Relaxed structures from a DFT study of Ni on Ga's site in GaN (P63mc)

They can include metastable forms and reference structures, such as a clean host or a free molecule. Learned potentials proposed many of the starting structures, and made any amorphous part.

A periodic cell (Ga149N150Ni, charge -1, net moment 2 μB), relaxed in DD-r2SCAN (18.4% exact exchange):
300
Lattice="15.8551 0 0 -7.9275 13.7309 0 0 0 15.4707" pbc="T T T"
Ga 6.34 1.83 0
Ga 9.514 1.83 0
Ga 7.927 4.576 0
Ga -3.176 7.33 0.001
Ga 3.175 7.33 0.001
Ga 6.342 7.321 0
Ga 9.512 7.321 0
Ga -4.758 10.069 0.001
Ga -1.588 10.071 -0.002
Ga 1.586 10.071 -0.002
Ga 4.757 10.069 0.001
Ga 7.927 10.071 -0.001
Ga -0.001 12.817 -0.001
N 3.173 1.829 1.945
N 6.343 1.83 1.946
N 9.511 1.83 1.946
N 12.681 1.829 1.945
N -1.588 4.582 1.944
N 1.587 4.582 1.944
N 4.756 4.576 1.945
N 7.927 4.576 1.946
N 11.098 4.576 1.945
N -3.174 7.325 1.947
N -0.001 7.325 1.943
N 3.172 7.325 1.947
N 6.342 7.321 1.946
N 9.512 7.321 1.946
N -4.757 10.066 1.947
N -1.587 10.07 1.945
N 1.585 10.07 1.945
N 4.756 10.066 1.947
N 7.927 10.065 1.946
N -6.341 12.807 1.948
N -3.171 12.814 1.944
N -0.001 12.816 1.945
N 3.17 12.814 1.944
N 6.339 12.807 1.948
N -0.001 1.824 1.991
Ga 1.568 0.92 2.563
Ga 4.75 0.917 2.574
Ga 7.927 0.916 2.577
Ga 11.103 0.917 2.574
Ga 14.286 0.92 2.563
Ga -0.001 3.641 2.563
Ga 3.164 3.657 2.571
Ga 6.34 3.66 2.576
Ga 9.514 3.66 2.576
Ga 12.69 3.657 2.571
Ga -1.585 6.404 2.575
Ga 1.584 6.404 2.575
Ga 4.755 6.406 2.577
Ga 7.927 6.406 2.578
Ga 11.099 6.406 2.577
Ga -3.172 9.154 2.578
Ga -0.001 9.153 2.575
Ga 3.171 9.154 2.578
Ga 6.342 9.153 2.577
Ga 9.512 9.153 2.577
Ga -4.761 11.901 2.575
Ga -1.588 11.901 2.576
Ga 1.586 11.901 2.576
Ga 4.759 11.901 2.575
Ga 7.927 11.903 2.574
N 1.591 0.91 4.527
N 4.758 0.915 4.522
N 7.927 0.915 4.524
N 11.096 0.915 4.522
N 14.262 0.91 4.527
N -0.001 3.668 4.525
N 3.171 3.661 4.521
N 6.342 3.661 4.523
N 9.512 3.661 4.523
N 12.683 3.661 4.521
N -1.587 6.41 4.523
N 1.585 6.41 4.523
N 4.756 6.407 4.523
N 7.927 6.407 4.524
N 11.097 6.407 4.523
N -3.171 9.154 4.524
N -0.001 9.155 4.522
N 3.17 9.154 4.524
N 6.341 9.152 4.524
N 9.513 9.152 4.524
N -4.755 11.897 4.524
N -1.586 11.9 4.523
N 1.584 11.9 4.523
N 4.754 11.897 4.524
N 7.927 11.897 4.524
Ga -0.001 1.829 5.138
Ga 3.168 1.828 5.152
Ga 6.34 1.83 5.155
Ga 9.513 1.83 5.155
Ga 12.686 1.828 5.152
Ga -1.584 4.576 5.151
Ga 1.582 4.576 5.151
Ga 4.754 4.575 5.154
Ga 7.927 4.576 5.156
Ga 11.1 4.575 5.154
Ga -3.171 7.323 5.155
Ga -0.001 7.323 5.153
Ga 3.17 7.323 5.155
Ga 6.341 7.322 5.156
Ga 9.513 7.322 5.156
Ga -4.757 10.07 5.156
Ga -1.586 10.07 5.156
Ga 1.585 10.07 5.156
Ga 4.756 10.07 5.156
Ga 7.927 10.07 5.155
Ga -6.342 12.817 5.153
Ga -3.173 12.816 5.154
Ga -0.001 12.815 5.156
Ga 3.171 12.816 5.154
Ga 6.341 12.817 5.153
N -0.001 1.831 7.093
N 3.172 1.831 7.1
N 6.342 1.831 7.101
N 9.512 1.831 7.101
N 12.682 1.831 7.1
N -1.587 4.578 7.099
N 1.586 4.578 7.099
N 4.757 4.577 7.099
N 7.927 4.577 7.101
N 11.097 4.577 7.099
N -3.172 7.324 7.1
N -0.001 7.325 7.099
N 3.171 7.324 7.1
N 6.342 7.322 7.102
N 9.512 7.322 7.102
N -4.757 10.069 7.101
N -1.586 10.07 7.101
N 1.585 10.07 7.101
N 4.756 10.069 7.101
N 7.927 10.067 7.101
N -6.342 12.814 7.101
N -3.171 12.815 7.1
N -0.001 12.815 7.102
N 3.17 12.815 7.1
N 6.341 12.814 7.101
Ga 1.582 0.917 7.73
Ga 4.754 0.916 7.734
Ga 7.927 0.916 7.735
Ga 11.099 0.916 7.734
Ga 14.271 0.917 7.73
Ga -0.001 3.659 7.729
Ga 3.17 3.661 7.732
Ga 6.341 3.661 7.735
Ga 9.513 3.661 7.735
Ga 12.684 3.661 7.732
Ga -1.586 6.407 7.732
Ga 1.585 6.407 7.732
Ga 4.755 6.407 7.734
Ga 7.927 6.407 7.735
Ga 11.098 6.407 7.734
Ga -3.172 9.154 7.735
Ga -0.001 9.154 7.735
Ga 3.171 9.154 7.735
Ga 6.342 9.154 7.735
Ga 9.512 9.154 7.735
Ga -4.758 11.901 7.734
Ga -1.587 11.901 7.736
Ga 1.586 11.901 7.736
Ga 4.757 11.901 7.734
Ga 7.927 11.9 7.733
N 1.584 0.916 9.674
N 4.756 0.915 9.678
N 7.927 0.916 9.68
N 11.098 0.915 9.678
N 14.27 0.916 9.674
N -0.001 3.662 9.674
N 3.172 3.662 9.674
N 6.341 3.662 9.679
N 9.512 3.662 9.679
N 12.682 3.662 9.674
N -1.586 6.411 9.675
N 1.585 6.411 9.675
N 4.756 6.408 9.679
N 7.927 6.407 9.68
N 11.098 6.408 9.679
N -3.172 9.155 9.679
N -0.001 9.155 9.68
N 3.171 9.155 9.679
N 6.341 9.153 9.679
N 9.512 9.153 9.679
N -4.757 11.9 9.677
N -1.586 11.901 9.68
N 1.585 11.901 9.68
N 4.755 11.9 9.677
N 7.927 11.898 9.675
Ga -0.001 1.832 10.323
Ga 3.167 1.831 10.314
Ga 6.34 1.83 10.315
Ga 9.514 1.83 10.315
Ga 12.687 1.831 10.314
Ga -1.587 4.577 10.309
Ga 1.585 4.577 10.309
Ga 4.754 4.576 10.315
Ga 7.927 4.576 10.315
Ga 11.1 4.576 10.315
Ga -3.171 7.323 10.314
Ga -0.001 7.322 10.315
Ga 3.17 7.323 10.314
Ga 6.341 7.323 10.315
Ga 9.513 7.323 10.315
Ga -4.758 10.071 10.315
Ga -1.587 10.07 10.315
Ga 1.585 10.07 10.315
Ga 4.757 10.071 10.315
Ga 7.927 10.071 10.315
Ga -6.344 12.818 10.313
Ga -3.174 12.817 10.316
Ga -0.001 12.816 10.315
Ga 3.173 12.817 10.316
Ga 6.343 12.818 10.313
N -1.594 4.584 12.244
N 1.593 4.584 12.244
N -6.344 12.812 12.25
N 6.343 12.812 12.25
N -0.001 1.836 12.261
N 3.171 1.832 12.252
N 6.341 1.831 12.258
N 9.512 1.831 12.258
N 12.683 1.832 12.252
N 4.757 4.577 12.258
N 7.927 4.576 12.258
N 11.097 4.577 12.258
N -3.174 7.326 12.256
N -0.001 7.325 12.258
N 3.172 7.326 12.256
N 6.342 7.322 12.258
N 9.512 7.322 12.258
N -4.758 10.069 12.257
N -1.587 10.071 12.259
N 1.585 10.071 12.259
N 4.757 10.069 12.257
N 7.927 10.067 12.258
N -3.173 12.816 12.259
N -0.001 12.816 12.259
N 3.172 12.816 12.259
Ga 1.583 0.913 12.915
Ga 4.75 0.918 12.896
Ga 7.927 0.917 12.894
Ga 11.104 0.918 12.896
Ga 14.271 0.914 12.915
Ga -0.001 3.677 12.899
Ga 3.165 3.66 12.893
Ga 6.34 3.661 12.893
Ga 9.514 3.661 12.893
Ga 12.688 3.66 12.893
Ga -1.588 6.407 12.895
Ga 1.586 6.407 12.895
Ga 4.755 6.407 12.893
Ga 7.927 6.407 12.893
Ga 11.099 6.407 12.893
Ga -3.174 9.155 12.894
Ga -0.001 9.154 12.894
Ga 3.172 9.155 12.894
Ga 6.342 9.155 12.894
Ga 9.512 9.155 12.894
Ga -4.763 11.903 12.897
Ga -1.588 11.902 12.894
Ga 1.587 11.902 12.894
Ga 4.762 11.903 12.897
Ga 7.927 11.903 12.895
N 1.63 0.873 14.825
N 4.765 0.917 14.838
N 7.927 0.917 14.838
N 11.089 0.917 14.838
N 14.224 0.873 14.825
N 3.17 3.663 14.835
N 6.342 3.663 14.837
N 9.511 3.663 14.837
N 12.684 3.663 14.835
N -0.001 3.785 14.799
N -1.599 6.433 14.836
N 1.598 6.433 14.836
N 4.758 6.408 14.838
N 7.927 6.406 14.837
N 11.096 6.408 14.838
N 6.342 9.149 14.838
N 9.512 9.149 14.838
N -3.174 9.158 14.837
N -0.001 9.16 14.837
N 3.172 9.158 14.837
N -4.753 11.886 14.838
N -1.586 11.902 14.838
N 1.584 11.902 14.838
N 4.751 11.886 14.838
N 7.927 11.89 14.836
Ni -0.001 1.876 15.44
Ga 3.151 1.82 15.465
Ga 12.703 1.82 15.465
Ga -1.58 4.588 15.464
Ga 1.579 4.588 15.464
Ga 4.75 4.573 15.469
Ga 11.104 4.573 15.469
Ga -0.001 7.323 15.465
Ga -6.347 12.826 15.468
Ga -3.178 12.818 15.467
Ga 3.177 12.818 15.467
Ga 6.345 12.826 15.468

A periodic cell (Ga149N150Ni, net moment 3 μB), relaxed in r2SCAN:
300
Lattice="15.919 0 0 -7.9595 13.7863 0 0 0 15.5531" pbc="T T T"
Ga 3.177 1.843 0.003
Ga 6.365 1.839 0.001
Ga 9.551 1.839 0.001
Ga 12.74 1.843 0.003
Ga -1.594 4.588 0.003
Ga 1.592 4.588 0.003
Ga 4.775 4.596 0.001
Ga 7.958 4.596 0
Ga 11.141 4.596 0.001
Ga -3.185 7.352 0.001
Ga -0.001 7.351 0
Ga 3.183 7.352 0.001
Ga 6.366 7.353 0
Ga 9.55 7.353 0
Ga -4.778 10.11 0.001
Ga -1.593 10.11 0
Ga 1.59 10.11 0
Ga 4.775 10.11 0.001
Ga 7.958 10.109 0.001
Ga -6.376 12.87 0.003
Ga -3.187 12.868 0
Ga -0.001 12.867 0
Ga 3.184 12.868 0
Ga 6.373 12.87 0.003
N -0.001 1.838 1.947
N 3.185 1.839 1.954
N 6.367 1.838 1.953
N 9.55 1.838 1.954
N 12.732 1.839 1.954
N -1.595 4.597 1.954
N 1.592 4.597 1.954
N 4.775 4.596 1.954
N 7.958 4.596 1.954
N 11.142 4.596 1.954
N -3.185 7.353 1.954
N -0.001 7.353 1.953
N 3.183 7.353 1.954
N 6.366 7.353 1.954
N 9.55 7.353 1.954
N -4.777 10.11 1.954
N -1.593 10.11 1.953
N 1.591 10.11 1.954
N 4.774 10.11 1.954
N 7.958 10.11 1.954
N -6.369 12.865 1.954
N -3.185 12.867 1.953
N -0.001 12.867 1.954
N 3.182 12.867 1.953
N 6.366 12.865 1.954
Ga 1.589 0.92 2.582
Ga 4.775 0.919 2.592
Ga 7.958 0.919 2.592
Ga 11.142 0.919 2.592
Ga 14.327 0.92 2.582
Ga -0.001 3.675 2.582
Ga 3.183 3.677 2.593
Ga 6.366 3.677 2.593
Ga 9.55 3.677 2.593
Ga 12.734 3.677 2.593
Ga -1.593 6.434 2.592
Ga 1.591 6.434 2.592
Ga 4.774 6.434 2.593
Ga 7.958 6.434 2.593
Ga 11.142 6.434 2.593
Ga -3.185 9.191 2.592
Ga -0.001 9.191 2.592
Ga 3.182 9.191 2.592
Ga 6.366 9.191 2.593
Ga 9.55 9.191 2.593
Ga -4.777 11.948 2.592
Ga -1.593 11.948 2.592
Ga 1.591 11.948 2.592
Ga 4.774 11.948 2.592
Ga 7.958 11.948 2.593
N 1.591 0.919 4.541
N 4.775 0.919 4.545
N 7.958 0.919 4.546
N 11.142 0.919 4.545
N 14.326 0.919 4.541
N -0.001 3.677 4.541
N 3.183 3.677 4.546
N 6.366 3.676 4.546
N 9.55 3.677 4.546
N 12.733 3.677 4.546
N -1.593 6.434 4.545
N 1.591 6.434 4.545
N 4.774 6.434 4.546
N 7.958 6.434 4.546
N 11.142 6.434 4.546
N -3.185 9.191 4.546
N -0.001 9.191 4.546
N 3.182 9.191 4.546
N 6.366 9.191 4.546
N 9.55 9.191 4.546
N -4.777 11.948 4.545
N -1.593 11.948 4.546
N 1.591 11.948 4.546
N 4.774 11.948 4.545
N 7.958 11.948 4.546
Ga -0.001 1.838 5.179
Ga 3.182 1.838 5.182
Ga 6.366 1.838 5.185
Ga 9.55 1.838 5.185
Ga 12.734 1.838 5.182
Ga -1.593 4.595 5.182
Ga 1.59 4.595 5.182
Ga 4.775 4.596 5.185
Ga 7.958 4.596 5.185
Ga 11.142 4.596 5.185
Ga -3.185 7.353 5.185
Ga -0.001 7.353 5.184
Ga 3.182 7.353 5.185
Ga 6.366 7.353 5.185
Ga 9.55 7.353 5.185
Ga -4.777 10.11 5.185
Ga -1.593 10.11 5.185
Ga 1.591 10.11 5.185
Ga 4.774 10.11 5.185
Ga 7.958 10.11 5.185
Ga -6.369 12.868 5.182
Ga -3.185 12.867 5.184
Ga -0.001 12.867 5.185
Ga 3.182 12.867 5.184
Ga 6.366 12.868 5.182
N -0.001 1.838 7.134
N 3.182 1.838 7.136
N 6.366 1.838 7.138
N 9.55 1.838 7.138
N 12.734 1.838 7.136
N -1.593 4.596 7.136
N 1.591 4.596 7.136
N 4.774 4.596 7.138
N 7.958 4.596 7.138
N 11.142 4.596 7.138
N -3.185 7.353 7.138
N -0.001 7.353 7.138
N 3.182 7.353 7.138
N 6.366 7.353 7.138
N 9.55 7.353 7.138
N -4.777 10.11 7.138
N -1.593 10.11 7.138
N 1.591 10.11 7.138
N 4.774 10.11 7.138
N 7.958 10.11 7.138
N -6.369 12.867 7.136
N -3.185 12.867 7.138
N -0.001 12.867 7.138
N 3.182 12.867 7.138
N 6.366 12.867 7.136
Ga 1.59 0.919 7.774
Ga 4.774 0.919 7.776
Ga 7.958 0.919 7.777
Ga 11.142 0.919 7.776
Ga 14.326 0.919 7.774
Ga -0.001 3.676 7.774
Ga 3.182 3.676 7.775
Ga 6.366 3.676 7.777
Ga 9.55 3.676 7.777
Ga 12.734 3.676 7.775
Ga -1.593 6.433 7.776
Ga 1.59 6.433 7.776
Ga 4.774 6.434 7.777
Ga 7.958 6.434 7.777
Ga 11.142 6.434 7.777
Ga -3.185 9.191 7.777
Ga -0.001 9.191 7.777
Ga 3.182 9.191 7.777
Ga 6.366 9.191 7.777
Ga 9.55 9.191 7.777
Ga -4.777 11.949 7.776
Ga -1.593 11.948 7.777
Ga 1.591 11.948 7.777
Ga 4.775 11.949 7.776
Ga 7.958 11.949 7.775
N 1.591 0.919 9.727
N 4.774 0.919 9.73
N 7.958 0.919 9.731
N 11.142 0.919 9.73
N 14.326 0.919 9.727
N -0.001 3.677 9.727
N 3.182 3.676 9.729
N 6.366 3.676 9.73
N 9.55 3.676 9.73
N 12.734 3.676 9.729
N -1.593 6.433 9.73
N 1.59 6.433 9.73
N 4.774 6.434 9.73
N 7.958 6.434 9.73
N 11.142 6.434 9.73
N -3.185 9.191 9.731
N -0.001 9.191 9.73
N 3.183 9.191 9.731
N 6.366 9.191 9.73
N 9.55 9.191 9.73
N -4.777 11.949 9.73
N -1.593 11.948 9.73
N 1.591 11.948 9.73
N 4.775 11.949 9.73
N 7.958 11.949 9.729
Ga -0.001 1.838 10.364
Ga 3.182 1.838 10.368
Ga 6.366 1.838 10.369
Ga 9.55 1.838 10.369
Ga 12.735 1.838 10.368
Ga -1.593 4.595 10.368
Ga 1.59 4.595 10.368
Ga 4.774 4.595 10.369
Ga 7.958 4.596 10.369
Ga 11.142 4.595 10.369
Ga -3.185 7.353 10.369
Ga -0.001 7.352 10.369
Ga 3.182 7.353 10.369
Ga 6.366 7.353 10.369
Ga 9.55 7.353 10.369
Ga -4.777 10.11 10.369
Ga -1.593 10.11 10.369
Ga 1.591 10.11 10.369
Ga 4.774 10.11 10.369
Ga 7.958 10.11 10.369
Ga -6.369 12.868 10.368
Ga -3.185 12.868 10.369
Ga -0.001 12.867 10.369
Ga 3.183 12.868 10.369
Ga 6.367 12.868 10.368
N -0.001 1.838 12.315
N 3.181 1.839 12.322
N 6.366 1.838 12.323
N 9.551 1.838 12.323
N 12.736 1.839 12.322
N -1.592 4.594 12.322
N 1.59 4.594 12.322
N 4.774 4.596 12.322
N 7.958 4.595 12.322
N 11.142 4.596 12.322
N -3.185 7.352 12.323
N -0.001 7.352 12.323
N 3.182 7.352 12.323
N 6.366 7.353 12.322
N 9.55 7.353 12.322
N -4.777 10.111 12.323
N -1.593 10.11 12.323
N 1.591 10.11 12.323
N 4.775 10.111 12.323
N 7.958 10.11 12.322
N -6.37 12.869 12.322
N -3.186 12.868 12.323
N -0.001 12.867 12.323
N 3.183 12.868 12.323
N 6.367 12.869 12.322
Ga 1.585 0.922 12.963
Ga 4.772 0.92 12.961
Ga 7.958 0.919 12.961
Ga 11.144 0.92 12.961
Ga 14.331 0.922 12.963
Ga -0.001 3.671 12.963
Ga 3.182 3.676 12.961
Ga 6.366 3.676 12.961
Ga 9.55 3.676 12.961
Ga 12.734 3.676 12.961
Ga -1.593 6.432 12.961
Ga 1.59 6.432 12.961
Ga 4.774 6.434 12.961
Ga 7.958 6.434 12.961
Ga 11.142 6.434 12.961
Ga -3.185 9.191 12.961
Ga -0.001 9.191 12.961
Ga 3.183 9.191 12.961
Ga 6.366 9.191 12.961
Ga 9.55 9.191 12.961
Ga -4.778 11.95 12.961
Ga -1.594 11.949 12.961
Ga 1.591 11.949 12.961
Ga 4.776 11.95 12.961
Ga 7.958 11.948 12.961
N 1.59 0.92 14.915
N 4.772 0.921 14.915
N 7.958 0.919 14.914
N 11.145 0.921 14.915
N 14.327 0.92 14.915
N -0.001 3.676 14.915
N 3.184 3.678 14.914
N 6.367 3.677 14.914
N 9.55 3.677 14.914
N 12.732 3.678 14.914
N -1.593 6.431 14.915
N 1.59 6.431 14.915
N 4.775 6.434 14.914
N 7.958 6.434 14.914
N 11.142 6.434 14.914
N -3.185 9.191 14.914
N -0.001 9.19 14.915
N 3.183 9.191 14.914
N 6.366 9.191 14.914
N 9.55 9.191 14.914
N -1.594 11.949 14.915
N 1.591 11.949 14.915
N 7.958 11.946 14.914
N -4.78 11.95 14.915
N 4.777 11.95 14.915
Ni -0.001 1.838 15.546

A periodic cell (Ga149N150Ni, charge -1, net moment 2 μB), relaxed in r2SCAN:
300
Lattice="15.919 0 0 -7.9595 13.7863 0 0 0 15.5531" pbc="T T T"
Ga 6.363 1.837 0.001
Ga 9.553 1.837 0.001
Ga 4.768 4.591 -0.001
Ga 7.958 4.594 0.001
Ga 11.148 4.591 -0.001
Ga -3.189 7.36 0.001
Ga 3.187 7.36 0.001
Ga 6.366 7.35 0.001
Ga 9.55 7.351 0.001
Ga -4.779 10.111 0.001
Ga -1.595 10.112 -0.001
Ga 1.592 10.112 -0.001
Ga 4.776 10.111 0.001
Ga 7.958 10.111 0
Ga -6.376 12.879 -0.001
Ga -0.001 12.869 0
Ga 6.373 12.88 -0.001
N -0.001 1.829 1.988
N 3.184 1.837 1.954
N 6.367 1.837 1.955
N 9.549 1.837 1.955
N 12.733 1.837 1.954
N -1.595 4.6 1.953
N 1.592 4.6 1.953
N 4.774 4.595 1.954
N 7.958 4.594 1.955
N 11.142 4.595 1.954
N -3.187 7.354 1.956
N -0.001 7.355 1.952
N 3.184 7.354 1.956
N 6.367 7.35 1.955
N 9.55 7.35 1.955
N -4.777 10.107 1.956
N -1.594 10.11 1.954
N 1.591 10.111 1.954
N 4.774 10.107 1.956
N 7.958 10.105 1.956
N -6.367 12.858 1.957
N -3.185 12.866 1.954
N -0.001 12.867 1.954
N 3.183 12.866 1.954
N 6.365 12.858 1.957
Ga 1.572 0.922 2.575
Ga 4.768 0.92 2.588
Ga 7.958 0.92 2.592
Ga 11.148 0.92 2.588
Ga 14.344 0.923 2.575
Ga -0.001 3.653 2.573
Ga 3.176 3.672 2.586
Ga 6.364 3.675 2.591
Ga 9.552 3.675 2.591
Ga 12.741 3.672 2.586
Ga -1.592 6.43 2.589
Ga 1.589 6.43 2.589
Ga 4.773 6.431 2.591
Ga 7.958 6.432 2.592
Ga 11.143 6.431 2.591
Ga -3.186 9.191 2.593
Ga -0.001 9.19 2.59
Ga 3.183 9.191 2.593
Ga 6.367 9.19 2.592
Ga 9.55 9.19 2.592
Ga -4.781 11.949 2.59
Ga -1.595 11.949 2.591
Ga 1.592 11.949 2.591
Ga 4.778 11.949 2.59
Ga 7.958 11.95 2.589
N 1.596 0.914 4.548
N 4.776 0.918 4.545
N 7.958 0.919 4.547
N 11.14 0.918 4.545
N 14.32 0.914 4.548
N -0.001 3.681 4.545
N 3.183 3.676 4.544
N 6.367 3.676 4.546
N 9.55 3.676 4.546
N 12.734 3.676 4.544
N -1.594 6.436 4.545
N 1.591 6.436 4.545
N 4.775 6.433 4.546
N 7.958 6.433 4.547
N 11.142 6.433 4.546
N -3.185 9.191 4.547
N -0.001 9.192 4.545
N 3.182 9.191 4.547
N 6.366 9.189 4.547
N 9.55 9.189 4.547
N -4.775 11.945 4.547
N -1.593 11.948 4.546
N 1.59 11.948 4.546
N 4.773 11.945 4.547
N 7.958 11.945 4.547
Ga -0.001 1.836 5.167
Ga 3.18 1.835 5.18
Ga 6.365 1.837 5.183
Ga 9.551 1.837 5.183
Ga 12.737 1.836 5.18
Ga -1.59 4.593 5.179
Ga 1.588 4.593 5.179
Ga 4.772 4.593 5.182
Ga 7.958 4.594 5.184
Ga 11.144 4.593 5.182
Ga -3.184 7.352 5.183
Ga -0.001 7.352 5.182
Ga 3.182 7.352 5.183
Ga 6.366 7.352 5.184
Ga 9.551 7.352 5.184
Ga -4.777 10.11 5.184
Ga -1.593 10.11 5.184
Ga 1.59 10.11 5.184
Ga 4.774 10.11 5.184
Ga 7.958 10.111 5.184
Ga -6.369 12.869 5.181
Ga -3.186 12.867 5.183
Ga -0.001 12.867 5.184
Ga 3.184 12.868 5.183
Ga 6.366 12.869 5.181
N -0.001 1.838 7.13
N 3.184 1.838 7.136
N 6.367 1.838 7.138
N 9.55 1.838 7.138
N 12.733 1.838 7.136
N -1.594 4.596 7.135
N 1.592 4.596 7.135
N 4.775 4.596 7.136
N 7.958 4.595 7.138
N 11.141 4.596 7.136
N -3.186 7.353 7.137
N -0.001 7.354 7.136
N 3.183 7.353 7.137
N 6.366 7.352 7.138
N 9.55 7.352 7.138
N -4.777 10.109 7.138
N -1.593 10.11 7.138
N 1.59 10.11 7.138
N 4.775 10.109 7.138
N 7.958 10.108 7.138
N -6.369 12.865 7.137
N -3.185 12.867 7.137
N -0.001 12.867 7.138
N 3.182 12.867 7.137
N 6.366 12.865 7.137
Ga 1.588 0.92 7.773
Ga 4.773 0.919 7.777
Ga 7.958 0.919 7.777
Ga 11.144 0.92 7.777
Ga 14.328 0.92 7.773
Ga -0.001 3.674 7.772
Ga 3.182 3.675 7.774
Ga 6.365 3.676 7.777
Ga 9.551 3.676 7.777
Ga 12.735 3.675 7.774
Ga -1.593 6.433 7.774
Ga 1.59 6.433 7.774
Ga 4.774 6.433 7.776
Ga 7.958 6.433 7.777
Ga 11.142 6.433 7.776
Ga -3.186 9.191 7.777
Ga -0.001 9.191 7.777
Ga 3.183 9.191 7.777
Ga 6.366 9.191 7.777
Ga 9.55 9.191 7.777
Ga -4.778 11.949 7.777
Ga -1.594 11.949 7.778
Ga 1.591 11.949 7.778
Ga 4.776 11.949 7.777
Ga 7.958 11.948 7.775
N 1.589 0.92 9.725
N 4.774 0.919 9.729
N 7.958 0.92 9.73
N 11.142 0.919 9.729
N 14.327 0.92 9.725
N -0.001 3.677 9.724
N 3.184 3.676 9.725
N 6.366 3.676 9.73
N 9.55 3.676 9.73
N 12.733 3.676 9.725
N -1.593 6.437 9.726
N 1.591 6.437 9.726
N 4.774 6.433 9.729
N 7.958 6.433 9.73
N 11.142 6.433 9.729
N -3.185 9.192 9.73
N -0.001 9.192 9.73
N 3.183 9.192 9.73
N 6.366 9.19 9.73
N 9.55 9.19 9.73
N -4.777 11.948 9.729
N -1.594 11.949 9.731
N 1.591 11.949 9.731
N 4.774 11.948 9.729
N 7.958 11.947 9.726
Ga -0.001 1.84 10.378
Ga 3.178 1.838 10.371
Ga 6.364 1.838 10.371
Ga 9.552 1.838 10.371
Ga 12.738 1.838 10.371
Ga -1.594 4.596 10.365
Ga 1.591 4.596 10.365
Ga 4.772 4.594 10.37
Ga 7.958 4.594 10.37
Ga 11.144 4.594 10.37
Ga -3.185 7.353 10.37
Ga -0.001 7.352 10.37
Ga 3.182 7.353 10.37
Ga 6.366 7.353 10.37
Ga 9.551 7.353 10.37
Ga -4.778 10.112 10.371
Ga -1.594 10.111 10.371
Ga 1.591 10.111 10.371
Ga 4.775 10.112 10.371
Ga 7.958 10.112 10.371
Ga -6.371 12.87 10.371
Ga -3.187 12.868 10.372
Ga -0.001 12.868 10.371
Ga 3.185 12.868 10.372
Ga 6.368 12.87 10.371
N -0.001 1.845 12.323
N 3.181 1.839 12.318
N 6.366 1.838 12.323
N 9.551 1.838 12.323
N 12.735 1.839 12.318
N -1.601 4.603 12.309
N 1.598 4.603 12.309
N 4.775 4.596 12.322
N 7.958 4.595 12.323
N 11.141 4.596 12.322
N -3.187 7.356 12.32
N -0.001 7.354 12.322
N 3.184 7.356 12.321
N 6.367 7.352 12.323
N 9.55 7.352 12.323
N -4.778 10.11 12.322
N -1.594 10.111 12.323
N 1.591 10.112 12.323
N 4.776 10.11 12.322
N 7.958 10.108 12.322
N -6.371 12.865 12.316
N -3.187 12.868 12.323
N -0.001 12.868 12.323
N 3.184 12.868 12.323
N 6.368 12.865 12.316
Ga 1.585 0.919 12.988
Ga 4.768 0.922 12.966
Ga 7.958 0.921 12.964
Ga 11.149 0.922 12.966
Ga 14.332 0.919 12.988
Ga -0.001 3.692 12.97
Ga 3.177 3.675 12.963
Ga 6.365 3.676 12.963
Ga 9.552 3.676 12.963
Ga 12.739 3.675 12.963
Ga -1.595 6.433 12.965
Ga 1.592 6.433 12.965
Ga 4.773 6.433 12.963
Ga 7.958 6.433 12.962
Ga 11.143 6.433 12.963
Ga -3.187 9.192 12.963
Ga -0.001 9.191 12.963
Ga 3.185 9.192 12.963
Ga 6.367 9.191 12.963
Ga 9.55 9.191 12.963
Ga -4.783 11.951 12.967
Ga -1.596 11.951 12.964
Ga 1.593 11.951 12.964
Ga 4.781 11.951 12.967
Ga 7.958 11.951 12.965
N 1.622 0.881 14.908
N 4.78 0.922 14.916
N 7.958 0.921 14.916
N 11.137 0.922 14.916
N 14.294 0.882 14.908
N 3.181 3.678 14.913
N 6.367 3.677 14.915
N 9.55 3.677 14.915
N 12.735 3.678 14.913
N -0.002 3.797 14.878
N 4.776 6.433 14.915
N 7.958 6.432 14.915
N 11.14 6.433 14.915
N -1.607 6.459 14.914
N 1.604 6.459 14.914
N -3.188 9.195 14.915
N -0.001 9.197 14.915
N 3.185 9.195 14.915
N 6.367 9.186 14.916
N 9.55 9.186 14.916
N -4.774 11.936 14.916
N 4.771 11.936 14.917
N 7.958 11.937 14.914
N -1.593 11.951 14.916
N 1.591 11.951 14.916
Ga 3.157 1.828 15.549
Ga 12.76 1.828 15.549
Ni -0.001 1.897 15.522
Ga -1.586 4.606 15.547
Ga 1.583 4.606 15.547
Ga -0.001 7.353 15.548
Ga -3.193 12.87 15.55
Ga 3.19 12.87 15.55
